Relaxed surfaces of NbAlC2Mn6 (Fm-3m)

Miller indices refer to the conventional cell with roughly a = 7.8 Å. A slab's termination, or an adsorbate's site, needn't be the most stable one. Unless it was free, the lattice is the bulk crystal's, which may come from another functional.

A (100) slab (3 Al, 6 C, 18 Mn and 3 Nb atoms, net moment 48.9 μB), relaxed in r2SCAN with the first 10 atoms held:
30
Lattice="5.5947 0 0 0 5.5947 0 0 0 24.6701" pbc="T T F"
C 2.797 0 11.346
Mn 1.399 1.399 11.346
Mn 4.196 1.399 11.346
C 0 2.797 11.346
Mn 1.399 4.196 11.346
Mn 4.196 4.196 11.346
Al 0 0 13.324
Mn 2.797 0 13.324
Mn 0 2.797 13.324
Nb 2.797 2.797 13.324
C 2.797 0 7.257
C 0 2.797 7.257
Mn 1.43 1.43 7.543
Mn 4.164 1.43 7.543
Mn 1.43 4.164 7.543
Mn 4.164 4.164 7.543
Nb 0 0 9.371
Mn 2.797 0 9.385
Mn 0 2.797 9.385
Al 2.797 2.797 9.395
C 2.797 0 15.306
C 0 2.797 15.306
Mn 1.367 1.367 15.357
Mn 4.228 1.367 15.357
Mn 1.367 4.228 15.357
Mn 4.228 4.228 15.357
Al 2.797 2.797 17.247
Mn 2.797 0 17.321
Mn 0 2.797 17.321
Nb 0 0 17.506

A (111) slab (3 Al, 6 C, 18 Mn and 3 Nb atoms, net moment 48 μB), relaxed in r2SCAN with the first 10 atoms held:
30
Lattice="5.5947 0 0 -2.7974 4.8452 0 0 0 27.3421" pbc="T T F"
Mn 0 1.615 11.958
Al 2.797 1.615 11.958
Mn -1.399 4.038 11.958
Mn 1.399 4.038 11.958
C 0 0 13.1
Mn 1.399 0.808 14.242
Mn 4.196 0.808 14.242
Nb 0 3.23 14.242
Mn 2.797 3.23 14.242
C 2.797 1.615 15.384
Mn 1.378 0.796 7.371
Mn 4.216 0.796 7.371
Al 0 3.23 7.449
Mn 2.797 3.254 7.371
C 2.797 1.615 8.462
Nb 0 0 9.64
Mn 2.797 0.02 9.691
Mn 1.416 2.413 9.691
Mn 4.179 2.413 9.691
C 0 3.23 10.813
Al 0 0 16.488
Mn 2.797 0.021 16.564
Mn 1.417 2.412 16.564
Mn 4.178 2.412 16.564
C 0 3.23 17.698
Mn 0 1.598 18.803
Mn -1.414 4.046 18.803
Mn 1.414 4.046 18.803
Nb 2.797 1.615 18.869
C 0 0 19.75

A (311) slab (5 Al, 10 C, 30 Mn and 5 Nb atoms, net moment 80.2 μB), relaxed in r2SCAN with the first 20 atoms held:
50
Lattice="5.5947 0 0 -2.7974 9.2778 0 0 0 27.3043" pbc="T T F"
Mn 1.399 0.422 11.565
Mn 4.196 0.422 11.565
Nb 0 5.061 11.565
Mn 2.797 5.061 11.565
C 0 1.687 12.161
Mn 1.399 2.952 12.758
Mn 4.196 2.952 12.758
Mn 0 7.591 12.758
Al 2.797 7.591 12.758
C 2.797 4.217 13.354
Mn 0 0.843 13.95
Nb 2.797 0.843 13.95
Mn -1.399 5.482 13.95
Mn 1.399 5.482 13.95
C 0 6.747 14.547
Al 0 3.374 15.143
Mn 2.797 3.374 15.143
Mn -1.399 8.013 15.143
Mn 1.399 8.013 15.143
C 0 0 15.74
C 2.797 1.105 7.648
Mn 1.348 2.002 8.29
Mn 4.247 2.002 8.29
C 0 3.416 8.469
Mn 0 9.212 9.162
Nb 2.797 9.206 9.17
Mn 1.412 4.576 9.269
Mn 4.182 4.576 9.269
C 2.797 5.983 9.59
Mn 0 2.58 10.438
Mn -1.445 7.131 10.421
Mn 1.445 7.131 10.421
Al 2.797 2.569 10.455
C 0 8.393 10.947
Mn 1.385 1.26 16.395
Mn 4.21 1.26 16.395
Mn 0 5.912 16.379
Nb 2.797 5.893 16.406
C 2.797 2.533 16.945
Mn 1.348 3.772 17.474
Mn 4.247 3.772 17.474
Mn 2.797 8.372 17.457
Al 0 8.529 17.662
C 0 5.079 18.249
Nb 0 1.294 18.779
Mn 2.797 1.787 18.813
Mn -1.408 6.399 18.772
Mn 1.408 6.399 18.772
Al 2.797 4.303 19.694
Mn 0 3.846 19.839

A (110) slab (4 Al, 8 C, 24 Mn and 4 Nb atoms, net moment 65.2 μB), relaxed in r2SCAN with the first 20 atoms held:
40
Lattice="5.5947 0 0 0 7.9121 0 0 0 24.5707" pbc="T T F"
Mn 1.399 1.978 10.187
Mn 4.196 1.978 10.187
Mn 1.399 5.934 10.187
Mn 4.196 5.934 10.187
Nb 0 0 11.586
Mn 2.797 0 11.586
C 2.797 1.978 11.586
Al 0 3.956 11.586
Mn 2.797 3.956 11.586
C 2.797 5.934 11.586
Mn 1.399 1.978 12.985
Mn 4.196 1.978 12.985
Mn 1.399 5.934 12.985
Mn 4.196 5.934 12.985
Mn 0 0 14.383
Al 2.797 0 14.383
C 0 1.978 14.383
Mn 0 3.956 14.383
Nb 2.797 3.956 14.383
C 0 5.934 14.383
Mn 1.451 1.934 7.389
Mn 4.143 1.934 7.389
Mn 1.451 5.978 7.389
Mn 4.143 5.978 7.389
Nb 2.797 3.956 8.64
C 0 1.968 8.726
C 0 5.945 8.726
Al 2.797 0 8.813
Mn 0 3.956 8.849
Mn 0 0 8.893
Mn 1.365 1.951 15.863
Mn 4.23 1.951 15.863
Mn 1.365 5.961 15.863
Mn 4.23 5.961 15.863
Al 0 3.956 16.949
Nb 0 0 17.131
Mn 2.797 0 17.202
C 2.797 1.944 17.195
Mn 2.797 3.956 17.236
C 2.797 5.969 17.195
